Relaxed structures from a DFT study of interstitial H in amorphous In-Ga-Zn oxide (In:Ga:Zn = 4:1:1)

They can include metastable forms and reference structures, such as a clean host or a free molecule. Learned potentials proposed many of the starting structures, and made any amorphous part.

A periodic cell (Ga12HIn48O102Zn12, charge +1), relaxed in r2SCAN:
175
Lattice="13.239 0 0 0 13.239 0 0 0 13.239" pbc="T T T"
O 6.937 5.509 0.229
O 10.566 11.011 0.415
O 11.085 5.082 0.484
O 8.963 7.49 0.482
O 1.652 1.946 0.695
O 5.846 8.183 0.663
O 3.442 10.037 0.744
In 0.679 3.885 0.802
O 6.929 11.758 0.845
O 3.914 13.211 0.788
Zn 8.514 2.197 0.998
O 11.791 8.37 0.96
In 5.247 4.5 1.107
O 0.42 6.024 1.124
Ga 11.862 6.578 1.094
In 3.72 7.914 1.071
O 8.944 0.202 1.181
In 4.842 11.416 1.191
In 12.947 0.872 1.391
In 0.293 9.467 1.427
H 9.886 0.272 1.573
O 6.82 2.733 1.767
O 3.63 5.824 1.849
In 7.364 7.065 1.831
O 4.285 2.806 2.116
O 8.916 5.263 2.126
In 2.839 1.025 2.23
O 12.514 2.806 2.171
O 11.208 0.141 2.397
O 1.638 8.273 2.366
Ga 7.789 12.346 2.355
O 1.139 12.995 2.405
In 10.762 4.204 2.475
In 10.854 11.322 2.468
O 9.388 2.581 2.821
O 6.171 5.508 2.884
O 12.673 10.591 2.944
Ga 5.753 1.779 2.971
O 11.663 6.118 2.988
O 1.215 4.43 3.117
O 4.19 8.252 3.115
O 8.954 11.175 3.127
Zn 3.031 3.782 3.204
In 0.865 6.468 3.236
O 5.078 11.028 3.187
In 7.719 4.094 3.358
O 7.399 8.5 3.385
O 6.927 0.109 3.632
O 4.44 0.56 3.628
In 4.418 6.251 3.885
In 10.769 1.482 4.025
O 2.232 2.066 4.087
In 0.176 3.001 4.247
In 2.518 8.932 4.242
In 0.387 12.333 4.194
In 5.612 9.213 4.29
Ga 11.229 7.174 4.431
O 6.6 2.555 4.525
O 10.498 8.884 4.512
Ga 5.562 12.188 4.515
O 11.267 3.607 4.565
O 13.016 7.716 4.566
In 8.532 9.711 4.632
O 12.73 1.073 4.766
O 3.944 4.388 4.776
O 2.385 6.833 4.817
O 1.279 10.432 4.925
O 8.275 5.159 5.065
In 12.515 9.679 5.07
Ga 3.314 0.817 5.15
O 9.636 0.33 5.278
O 6.714 10.815 5.265
O 5.436 7.31 5.407
O 11.966 11.658 5.362
In 7.822 1.18 5.643
O 3.88 9.71 5.646
O 1.828 13.02 5.613
Zn 5.354 3.447 5.685
O 4.389 12.591 5.925
O 10.744 6.616 6.136
Zn 2.75 3.516 6.214
In 9.927 4.599 6.178
Zn 2.688 11.189 6.333
O 4.068 2.023 6.398
O 0.819 3.09 6.363
In 7.038 6.267 6.371
O 9.162 10.579 6.497
Ga 2.146 6.452 6.641
O 7.98 8.15 6.592
In 10.466 12.222 6.698
In 0.524 0.953 6.779
O 8.775 2.723 6.805
O 0.404 5.86 6.93
Zn 4.562 8.386 7.01
O 6.052 4.401 7.136
In 9.936 8.642 7.115
O 12.097 9.006 7.093
O 6.944 13.175 7.064
Zn 7.217 11.094 7.203
O 2.999 5.002 7.354
Zn 12.32 7.09 7.369
O 11.386 3.85 7.528
Ga 13.191 4.211 7.619
O 2.712 7.89 7.615
In 4.974 0.557 7.674
O 11.945 0.623 7.661
O 1.527 11.291 7.918
O 8.671 5.351 7.95
O 5.713 6.933 8.047
In 10.393 2.113 8.092
O 5.74 9.769 8.054
O 1.93 1.06 8.295
O 9.583 0.146 8.362
In 7.492 3.591 8.477
O 11.032 11.03 8.541
In 4.614 5.207 8.625
In 13.07 10.322 8.555
In 7.055 8.296 8.801
O 6.239 1.756 8.968
O 9.124 8.464 9.123
O 4.199 12.554 9.092
O 11.514 6.971 9.156
O 7.646 11.321 9.217
O 0.493 3.937 9.333
In 7.772 0.275 9.369
Zn 1.922 2.595 9.466
In 2.018 12.585 9.539
In 11.375 12.943 9.548
O 8.915 2.479 9.646
In 9.723 6.028 9.607
In 2.516 7.993 9.693
In 5.053 10.795 9.727
O 0.515 8.714 9.76
O 3.526 3.544 9.944
O 6.162 4.431 9.963
In 9.463 10.379 9.986
O 3.47 6.252 10.146
O 3.308 9.772 10.239
O 13.123 11.901 10.157
O 11.392 1.643 10.486
Zn 5.245 2.685 10.49
Ga 12.265 7.958 10.542
O 10.789 4.457 10.559
O 6.311 7.97 10.782
O 1.37 1.395 10.955
Ga 10.007 2.88 11.109
In 12.789 4.681 11.05
O 10.293 12.031 11.132
O 8.477 5.948 11.206
O 11.199 9.328 11.226
Ga 3.181 4.815 11.286
O 7.619 0.132 11.47
In 6.358 5.938 11.48
O 2.56 12.187 11.503
Ga 12.909 1.548 11.612
O 4.73 1.342 11.708
O 12.734 6.675 11.749
O 5.497 11.062 11.784
Zn 5.774 13.034 11.896
O 8.479 10.056 11.992
In 2.523 10.21 12.142
In 12.174 11.375 12.062
O 1.574 4.81 12.166
O 4.664 4.803 12.34
In 2.843 0.814 12.377
In 6.562 9.305 12.357
O 12.664 3.135 12.48
O 2.546 8.001 12.484
In 8.753 12.098 12.649
O 9.197 3.116 12.721
Zn 1.225 6.727 12.697
O 12.535 0.14 12.757
O 0.524 10.349 12.874
In 10.089 9.007 13.043
In 9.06 5.305 13.131

A periodic cell (Ga12HIn48O102Zn12, charge +1), relaxed in HSE06:
175
Lattice="13.239 0 0 0 13.239 0 0 0 13.239" pbc="T T T"
O 6.953 5.505 0.232
O 10.566 11.001 0.397
O 11.08 5.078 0.505
O 9 7.478 0.502
O 5.877 8.188 0.649
O 1.644 1.95 0.704
O 3.533 10.048 0.698
In 0.669 3.88 0.802
O 6.885 11.829 0.831
O 3.852 13.207 0.804
O 11.796 8.354 0.934
Zn 8.514 2.207 1.001
In 5.246 4.536 1.111
O 0.402 6.009 1.144
Ga 11.845 6.571 1.129
In 3.757 7.935 1.079
O 8.947 0.2 1.164
In 4.828 11.465 1.246
In 12.955 0.875 1.411
In 0.263 9.457 1.443
H 9.877 0.281 1.56
O 6.822 2.741 1.784
In 7.379 7.082 1.82
O 3.657 5.855 1.86
O 4.285 2.845 2.112
O 8.921 5.255 2.137
In 2.825 1.06 2.235
O 12.524 2.812 2.174
Ga 7.776 12.37 2.339
O 11.207 0.156 2.394
O 1.614 8.297 2.396
In 10.85 11.352 2.428
O 1.134 13.023 2.445
In 10.761 4.201 2.487
O 9.396 2.583 2.822
O 6.187 5.536 2.874
O 12.64 10.6 2.941
Ga 5.737 1.813 2.979
O 11.639 6.12 3.001
O 4.185 8.269 3.124
O 8.953 11.191 3.082
Zn 3.029 3.803 3.22
O 1.21 4.45 3.151
In 0.864 6.482 3.243
O 5.104 11.038 3.207
In 7.713 4.109 3.357
O 7.404 8.51 3.387
O 6.93 0.105 3.645
O 4.436 0.587 3.607
In 4.432 6.265 3.883
In 10.776 1.488 4.022
O 2.237 2.082 4.098
In 0.173 3.009 4.246
In 0.388 12.334 4.214
In 2.516 8.929 4.257
In 5.619 9.212 4.291
Ga 11.218 7.181 4.436
O 6.604 2.563 4.526
O 10.492 8.886 4.49
Ga 5.597 12.184 4.538
O 11.266 3.6 4.561
O 13.002 7.718 4.568
In 8.551 9.742 4.587
O 12.732 1.086 4.764
O 3.967 4.407 4.776
O 2.382 6.838 4.818
O 1.267 10.426 4.915
Ga 3.319 0.815 5.141
O 8.253 5.143 5.085
In 12.497 9.682 5.061
O 9.652 0.347 5.282
O 6.727 10.79 5.269
O 5.448 7.313 5.401
O 11.995 11.66 5.398
In 7.836 1.19 5.622
O 3.88 9.711 5.642
O 1.824 13.036 5.625
Zn 5.358 3.447 5.699
O 4.391 12.597 5.9
O 10.724 6.611 6.126
Zn 2.757 3.512 6.208
In 9.913 4.602 6.181
Zn 2.667 11.186 6.33
O 4.07 2.01 6.402
O 0.815 3.103 6.358
In 7.028 6.261 6.384
O 9.183 10.572 6.455
Ga 2.148 6.439 6.636
O 7.969 8.118 6.652
In 10.469 12.225 6.692
In 0.51 0.976 6.771
O 8.77 2.721 6.799
O 0.41 5.873 6.972
Zn 4.574 8.388 7.006
O 6.939 13.181 7.002
In 9.91 8.649 7.126
O 12.061 9.009 7.079
O 6.052 4.398 7.156
Zn 7.245 11.089 7.203
O 3.016 5 7.346
Zn 12.293 7.091 7.359
O 11.382 3.846 7.51
In 4.999 0.536 7.649
Ga 13.186 4.212 7.619
O 2.719 7.883 7.592
O 11.944 0.645 7.665
O 1.522 11.256 7.935
O 8.677 5.318 7.969
In 10.385 2.117 8.067
O 5.705 6.927 8.054
O 5.745 9.768 8.093
O 9.595 0.162 8.348
O 1.862 1.059 8.318
In 7.486 3.578 8.48
In 13.045 10.324 8.538
O 11.037 11.054 8.529
In 4.608 5.214 8.639
In 7.053 8.284 8.81
O 6.256 1.72 8.963
O 4.155 12.538 9.022
O 11.463 6.982 9.144
O 9.107 8.517 9.124
O 7.718 11.358 9.172
O 0.485 3.927 9.329
In 7.799 0.269 9.367
Zn 1.911 2.588 9.496
In 1.986 12.584 9.525
In 11.376 12.953 9.54
O 8.934 2.486 9.633
In 9.739 5.963 9.613
In 2.469 7.981 9.641
O 0.481 8.7 9.712
In 4.952 10.785 9.703
O 3.524 3.54 9.969
O 6.154 4.415 9.963
In 9.467 10.395 9.982
O 3.406 6.247 10.128
O 13.108 11.901 10.154
O 3.288 9.703 10.28
O 11.392 1.611 10.527
Zn 5.231 2.65 10.478
Ga 12.248 7.943 10.522
O 10.822 4.426 10.552
O 6.348 7.922 10.789
O 1.371 1.382 10.989
In 12.812 4.662 11.05
Ga 10.017 2.866 11.109
O 10.313 12.017 11.127
O 8.508 5.912 11.216
O 11.204 9.313 11.232
Ga 3.19 4.824 11.298
O 7.662 0.126 11.46
In 6.397 5.907 11.483
O 2.567 12.154 11.466
Ga 12.909 1.533 11.642
O 4.731 1.291 11.699
O 12.773 6.654 11.692
O 5.544 11.05 11.689
Zn 5.822 13.009 11.888
O 8.472 10.057 12.007
In 12.187 11.377 12.059
O 1.59 4.798 12.189
In 2.507 10.194 12.163
O 4.674 4.843 12.345
In 6.542 9.303 12.32
In 2.847 0.771 12.368
O 12.676 3.136 12.48
O 2.516 8.015 12.583
In 8.773 12.09 12.636
O 9.2 3.115 12.715
Zn 1.218 6.71 12.715
O 12.551 0.128 12.788
O 0.525 10.373 12.915
In 10.087 9 13.028
In 9.068 5.295 13.149

A periodic cell (Ga12HIn48O102Zn12, charge -1), relaxed in r2SCAN:
175
Lattice="13.239 0 0 0 13.239 0 0 0 13.239" pbc="T T T"
O 6.937 5.529 0.243
O 10.742 11.056 0.366
O 11.085 5.109 0.491
O 8.962 7.517 0.478
O 1.615 2.015 0.691
O 5.866 8.213 0.683
O 6.438 12.116 0.696
In 0.636 3.915 0.787
O 3.357 9.999 0.765
O 3.679 13.211 0.807
Zn 8.583 2.07 1.024
O 11.781 8.389 1.013
O 8.884 0.146 1.076
In 5.268 4.508 1.119
O 0.425 6.039 1.139
Ga 11.867 6.603 1.102
In 3.739 7.904 1.078
In 4.579 11.466 1.346
In 12.962 0.899 1.384
In 0.221 9.572 1.532
O 6.847 2.728 1.775
O 3.623 5.813 1.875
In 7.388 7.108 1.862
O 4.294 2.835 2.122
O 8.921 5.292 2.149
Ga 7.616 12.438 2.066
In 2.785 1.127 2.246
O 12.513 2.853 2.18
O 1.62 8.308 2.357
O 8.569 10.909 2.371
In 10.617 11.549 2.398
O 1.152 13.032 2.432
In 10.762 4.214 2.478
O 11.476 0.149 2.622
O 9.39 2.597 2.839
O 6.182 5.523 2.888
Ga 5.769 1.762 2.962
O 11.665 6.114 2.998
O 12.498 10.665 2.993
O 4.242 8.242 3.123
Zn 3.027 3.849 3.182
O 1.206 4.471 3.179
In 0.862 6.508 3.244
In 7.721 4.086 3.348
O 4.94 10.972 3.277
O 6.909 0.08 3.55
O 7.463 8.449 3.506
O 4.42 0.566 3.586
In 4.43 6.252 3.903
In 10.766 1.507 4.043
O 2.239 2.123 4.123
In 2.561 8.954 4.213
H 10.191 11.3 4.195
In 0.27 12.376 4.166
In 0.165 3.029 4.28
In 8.651 10.005 4.319
In 5.673 9.176 4.367
O 6.608 2.517 4.537
Ga 11.236 7.128 4.471
Ga 5.579 12.185 4.481
O 11.251 3.624 4.583
O 12.993 7.747 4.554
O 10.424 8.784 4.671
O 3.973 4.383 4.772
O 2.391 6.846 4.815
O 1.277 10.427 4.83
O 12.724 1.121 4.855
In 12.464 9.719 5.041
Ga 3.315 0.801 5.128
O 8.227 5.11 5.099
O 6.776 10.845 5.188
O 9.639 0.334 5.292
O 5.418 7.275 5.455
O 1.83 13.01 5.565
In 7.828 1.17 5.677
Zn 5.361 3.419 5.689
O 3.896 9.683 5.674
O 12.254 11.673 5.781
O 4.415 12.597 5.892
Zn 2.744 3.498 6.173
In 9.896 4.565 6.201
O 10.741 6.543 6.164
Zn 2.649 11.177 6.259
O 4.066 2.005 6.389
O 0.822 3.086 6.391
In 6.995 6.206 6.431
O 9.122 10.555 6.434
Ga 2.132 6.435 6.631
In 10.446 12.18 6.687
In 0.529 0.911 6.778
O 8.766 2.704 6.84
O 7.874 8.059 6.777
O 0.387 5.859 6.919
In 9.854 8.603 6.956
Zn 4.545 8.352 7.052
O 12.051 8.962 7.072
O 6.953 13.131 7.071
O 6.028 4.348 7.175
Zn 7.242 11.011 7.166
O 2.987 4.976 7.337
Zn 12.292 7.077 7.413
O 11.377 3.857 7.548
Ga 13.184 4.209 7.623
O 2.682 7.869 7.615
In 4.971 0.531 7.653
O 11.976 0.715 7.735
O 1.557 11.233 7.884
O 8.651 5.309 7.986
O 5.749 9.739 8.04
In 10.396 2.124 8.145
O 5.654 6.893 8.123
O 9.592 0.14 8.336
O 1.935 1.026 8.301
In 13.049 10.315 8.442
In 7.48 3.561 8.528
O 11.027 11.025 8.526
In 4.578 5.154 8.651
In 7.073 8.26 8.818
O 6.234 1.714 8.959
O 4.181 12.508 9.035
O 9.194 8.392 9.12
O 11.604 6.849 9.228
O 7.72 11.233 9.173
In 7.763 0.189 9.328
O 0.495 3.944 9.339
Zn 1.903 2.575 9.454
In 2.03 12.515 9.5
In 11.411 12.939 9.514
In 9.717 6.063 9.608
O 8.913 2.474 9.677
In 2.471 7.966 9.685
O 0.486 8.731 9.736
In 5.034 10.76 9.696
O 3.522 3.491 9.989
O 6.132 4.38 10.005
In 9.514 10.315 9.982
O 3.392 6.203 10.126
O 13.154 11.875 10.107
O 3.269 9.749 10.201
O 11.365 1.634 10.511
Zn 5.243 2.588 10.51
O 10.769 4.463 10.57
Ga 12.268 7.963 10.56
O 6.36 7.966 10.811
O 1.358 1.421 10.967
In 12.767 4.726 11.031
Ga 9.995 2.891 11.143
O 10.388 12.001 11.077
O 8.468 5.906 11.21
O 11.18 9.3 11.246
Ga 3.166 4.793 11.306
O 7.662 0.094 11.402
In 6.359 5.931 11.486
O 2.515 12.153 11.481
Ga 12.894 1.577 11.612
O 5.475 10.996 11.696
O 4.775 1.251 11.755
O 12.752 6.703 11.793
In 12.272 11.372 12.035
O 8.501 10.149 12.066
In 2.529 10.171 12.124
Zn 5.892 12.967 12.144
O 1.556 4.818 12.173
In 2.834 0.792 12.333
O 4.643 4.853 12.368
In 6.575 9.35 12.369
O 12.626 3.169 12.462
O 2.619 7.954 12.454
In 8.951 12.217 12.584
O 12.573 0.151 12.749
Zn 1.245 6.747 12.721
O 9.2 3.118 12.765
O 0.546 10.278 12.896
In 10.091 9.081 13.118
In 9.053 5.308 13.15

A periodic cell (Ga12HIn48O102Zn12, charge -1), relaxed in HSE06:
175
Lattice="13.239 0 0 0 13.239 0 0 0 13.239" pbc="T T T"
O 6.95 5.523 0.244
O 10.743 11.044 0.368
O 11.078 5.108 0.513
O 8.992 7.511 0.495
O 1.594 2.028 0.72
O 5.889 8.212 0.661
O 3.421 10.006 0.728
O 6.391 12.123 0.697
In 0.62 3.912 0.78
O 3.604 13.204 0.822
O 8.844 0.146 1.029
Zn 8.582 2.078 1.022
O 11.788 8.373 0.992
In 5.269 4.531 1.124
Ga 11.851 6.593 1.143
In 3.774 7.92 1.077
O 0.409 6.021 1.162
In 12.965 0.907 1.415
In 4.55 11.503 1.377
In 0.195 9.561 1.538
O 6.845 2.74 1.793
In 7.399 7.119 1.849
O 3.651 5.837 1.881
Ga 7.596 12.446 2.039
O 4.293 2.861 2.12
O 12.519 2.87 2.189
O 8.924 5.287 2.158
In 2.774 1.163 2.253
O 1.595 8.329 2.384
O 8.574 10.947 2.379
In 10.624 11.561 2.393
In 10.757 4.211 2.492
O 1.142 13.07 2.482
O 11.426 0.181 2.582
O 9.392 2.603 2.84
O 6.197 5.545 2.879
Ga 5.764 1.776 2.97
O 11.639 6.115 3.015
O 12.502 10.678 2.989
O 4.229 8.256 3.125
Zn 3.028 3.87 3.196
O 1.204 4.496 3.236
In 7.718 4.096 3.346
In 0.863 6.521 3.255
O 4.938 10.984 3.282
O 6.888 0.078 3.53
O 7.457 8.474 3.478
O 4.402 0.592 3.572
In 4.446 6.266 3.896
In 10.766 1.508 4.038
O 2.244 2.143 4.145
In 2.554 8.952 4.226
H 10.209 11.284 4.185
In 0.294 12.367 4.197
In 0.158 3.035 4.28
In 5.671 9.183 4.346
In 8.651 10.011 4.301
O 6.613 2.512 4.546
Ga 11.224 7.133 4.479
Ga 5.598 12.183 4.484
O 11.245 3.613 4.583
O 12.977 7.752 4.551
O 10.412 8.783 4.671
O 12.726 1.124 4.842
O 4.001 4.403 4.768
O 2.391 6.856 4.819
O 1.266 10.421 4.841
In 12.444 9.723 5.031
Ga 3.32 0.803 5.128
O 8.212 5.092 5.114
O 6.778 10.83 5.181
O 9.646 0.351 5.297
O 5.437 7.286 5.438
O 1.831 13.025 5.596
In 7.841 1.186 5.678
Zn 5.365 3.418 5.702
O 3.894 9.687 5.666
O 12.236 11.672 5.761
O 4.43 12.611 5.873
Zn 2.748 3.5 6.152
In 9.887 4.566 6.206
O 10.73 6.536 6.159
Zn 2.632 11.169 6.269
O 4.068 1.998 6.4
O 0.816 3.1 6.387
In 6.99 6.203 6.432
O 9.133 10.557 6.41
Ga 2.14 6.427 6.629
In 10.443 12.181 6.681
In 0.517 0.946 6.773
O 8.767 2.705 6.843
O 7.88 8.035 6.793
O 0.397 5.873 6.96
Zn 4.562 8.355 7.038
In 9.84 8.613 6.956
O 6.958 13.14 7.041
O 12.029 8.971 7.062
O 6.036 4.349 7.188
Zn 7.261 11.006 7.163
O 3.007 4.974 7.324
Zn 12.273 7.081 7.406
O 11.377 3.851 7.533
In 4.994 0.515 7.636
Ga 13.18 4.213 7.624
O 2.7 7.86 7.601
O 11.979 0.732 7.742
O 1.548 11.195 7.906
O 8.658 5.29 8
In 10.394 2.128 8.131
O 5.658 6.889 8.116
O 5.758 9.737 8.07
O 9.605 0.152 8.327
O 1.873 1.024 8.329
In 13.03 10.308 8.444
In 7.479 3.555 8.534
O 11.037 11.043 8.518
In 4.579 5.162 8.656
In 7.073 8.25 8.823
O 6.249 1.687 8.957
O 4.148 12.492 8.978
O 9.18 8.425 9.107
O 7.782 11.252 9.137
O 11.561 6.866 9.215
In 7.783 0.173 9.316
O 0.489 3.937 9.336
Zn 1.897 2.571 9.486
In 2.002 12.512 9.485
In 11.413 12.945 9.51
In 9.724 6.022 9.613
In 2.443 7.953 9.646
O 8.934 2.49 9.664
O 0.468 8.713 9.704
In 4.956 10.75 9.678
O 3.523 3.494 10.003
O 6.13 4.375 10.001
In 9.526 10.318 9.974
O 3.357 6.2 10.114
O 13.142 11.878 10.117
O 3.264 9.687 10.241
O 11.367 1.608 10.546
Zn 5.231 2.563 10.498
Ga 12.258 7.949 10.548
O 10.798 4.446 10.558
O 6.395 7.925 10.813
O 1.361 1.418 11.009
In 12.786 4.71 11.028
Ga 10.007 2.889 11.14
O 10.407 11.986 11.075
O 8.496 5.881 11.221
O 11.18 9.281 11.245
Ga 3.179 4.802 11.315
O 7.687 0.077 11.379
O 2.53 12.12 11.444
In 6.392 5.905 11.489
Ga 12.894 1.566 11.642
O 5.529 10.984 11.623
O 4.767 1.213 11.743
O 12.789 6.681 11.744
In 12.277 11.387 12.049
In 2.509 10.148 12.138
O 8.504 10.144 12.071
Zn 5.919 12.944 12.118
O 1.573 4.805 12.189
In 2.838 0.747 12.323
In 6.572 9.341 12.336
O 4.659 4.871 12.369
O 12.631 3.174 12.458
O 2.602 7.954 12.524
In 8.966 12.207 12.564
Zn 1.24 6.726 12.74
O 12.592 0.148 12.784
O 9.206 3.123 12.756
O 0.543 10.301 12.924
In 10.095 9.075 13.105
In 9.059 5.3 13.167

A periodic cell (Ga12HIn48O102Zn12, charge +1), relaxed in r2SCAN:
175
Lattice="13.239 0 0 0 13.239 0 0 0 13.239" pbc="T T T"
Zn 7.964 1.76 0.179
O 6.934 5.501 0.233
O 10.598 10.978 0.387
O 11.091 5.027 0.458
O 9.018 7.409 0.595
O 5.811 8.158 0.61
O 1.683 1.953 0.695
O 3.451 10.021 0.711
In 0.693 3.896 0.799
O 3.995 13.234 0.764
O 6.837 11.611 0.894
O 11.768 8.326 0.952
In 5.206 4.528 1.075
O 0.382 6.025 1.134
Ga 11.797 6.537 1.13
In 3.681 7.913 1.053
O 8.832 0.193 1.167
In 4.779 11.402 1.304
In 13.019 0.854 1.394
In 0.214 9.47 1.471
O 6.888 2.539 1.648
O 3.61 5.835 1.831
In 7.298 7.106 1.794
O 4.328 2.832 2.098
O 8.967 5.003 2.087
In 2.871 1.015 2.217
O 12.553 2.795 2.167
H 9.119 1.714 2.332
O 1.63 8.285 2.339
Ga 7.782 12.371 2.3
In 10.8 11.481 2.381
O 1.224 12.952 2.393
In 10.801 4.081 2.45
O 11.577 0.083 2.705
O 6.172 5.502 2.846
Ga 5.773 1.72 2.899
O 9.388 2.345 3.03
O 11.589 6.063 2.997
O 12.55 10.574 2.966
O 1.234 4.439 3.118
O 4.193 8.24 3.099
O 8.942 11.183 3.104
Zn 3.046 3.758 3.208
In 0.867 6.479 3.225
In 7.668 4.04 3.303
O 4.902 11 3.293
O 7.376 8.501 3.38
O 6.91 0.057 3.649
O 4.443 0.561 3.611
In 4.398 6.246 3.875
O 2.248 2.065 4.064
In 10.887 1.383 4.212
In 2.524 8.953 4.215
In 0.331 12.35 4.157
In 0.22 3.014 4.27
In 5.594 9.191 4.324
Ga 11.2 7.14 4.437
O 6.593 2.545 4.45
O 11.264 3.545 4.543
O 12.973 7.72 4.507
Ga 5.556 12.165 4.544
O 10.443 8.838 4.64
In 8.522 9.749 4.604
O 3.953 4.388 4.772
O 2.369 6.85 4.815
O 12.833 1.105 4.888
O 1.26 10.428 4.877
O 8.25 5.112 5.027
Ga 3.313 0.803 5.139
In 12.487 9.684 5.055
O 6.706 10.788 5.26
O 9.642 0.267 5.357
O 5.422 7.283 5.399
O 12.033 11.661 5.498
In 7.816 1.148 5.581
O 1.833 12.999 5.586
Zn 5.368 3.425 5.652
O 3.857 9.681 5.679
O 4.379 12.588 5.932
O 10.746 6.558 6.14
Zn 2.776 3.517 6.24
In 9.904 4.574 6.16
In 7.025 6.237 6.349
Zn 2.653 11.192 6.302
O 4.082 2.017 6.383
O 0.853 3.091 6.384
O 9.107 10.565 6.533
Ga 2.131 6.466 6.644
O 7.961 8.095 6.628
In 0.556 0.912 6.821
O 8.757 2.698 6.765
In 10.456 12.163 6.763
O 0.393 5.856 6.924
Zn 4.542 8.378 7.03
O 6.922 13.175 7.001
O 6.04 4.383 7.121
In 9.92 8.622 7.088
O 12.088 8.994 7.087
Zn 7.21 11.14 7.223
O 3.005 5.024 7.347
Zn 12.306 7.08 7.373
O 11.382 3.807 7.49
Ga 13.184 4.2 7.611
O 2.686 7.896 7.638
In 4.99 0.55 7.669
O 11.95 0.612 7.691
O 1.505 11.314 7.909
In 10.374 2.07 8.037
O 8.666 5.322 7.951
O 5.685 6.94 8.039
O 5.787 9.8 8.05
O 1.957 1.059 8.318
O 9.564 0.126 8.41
In 7.48 3.577 8.457
In 13.059 10.321 8.532
In 4.607 5.215 8.626
O 11.017 11.014 8.581
In 7.054 8.28 8.784
O 6.25 1.745 8.993
O 11.479 6.99 9.148
O 9.109 8.505 9.122
O 4.19 12.572 9.092
O 0.489 3.944 9.329
O 7.599 11.442 9.332
In 7.803 0.351 9.521
Zn 1.913 2.602 9.474
In 2.027 12.57 9.547
O 8.911 2.452 9.619
In 9.708 6.023 9.609
In 11.376 12.943 9.569
In 2.501 8.013 9.72
In 5.069 10.825 9.71
O 0.496 8.734 9.771
O 3.52 3.557 9.948
O 6.173 4.448 9.957
In 9.43 10.393 10.016
O 3.466 6.268 10.138
O 3.31 9.801 10.236
O 13.118 11.89 10.169
O 11.404 1.634 10.502
Zn 5.239 2.711 10.49
O 10.797 4.453 10.525
Ga 12.241 7.968 10.534
O 6.329 8.008 10.789
O 1.371 1.405 10.966
Ga 10.031 2.875 11.06
In 12.791 4.678 11.051
O 10.257 12.052 11.143
O 8.494 5.972 11.238
O 11.17 9.321 11.247
Ga 3.169 4.843 11.28
In 6.37 5.978 11.477
O 2.547 12.201 11.524
Ga 12.911 1.537 11.633
O 7.631 0.35 11.739
O 4.762 1.378 11.736
O 12.723 6.671 11.719
O 5.508 11.116 11.742
O 8.469 10.066 12.046
Zn 5.743 13.027 12.025
In 2.491 10.217 12.139
In 12.171 11.353 12.058
O 1.575 4.829 12.179
O 4.668 4.835 12.314
In 2.861 0.835 12.367
O 2.521 7.998 12.443
In 6.515 9.379 12.369
O 12.68 3.135 12.483
O 9.116 3.06 12.616
Zn 1.174 6.753 12.711
In 8.803 12.096 12.733
O 12.538 0.126 12.777
O 0.51 10.341 12.912
In 9.046 5.21 13.146
In 10.062 8.961 13.062
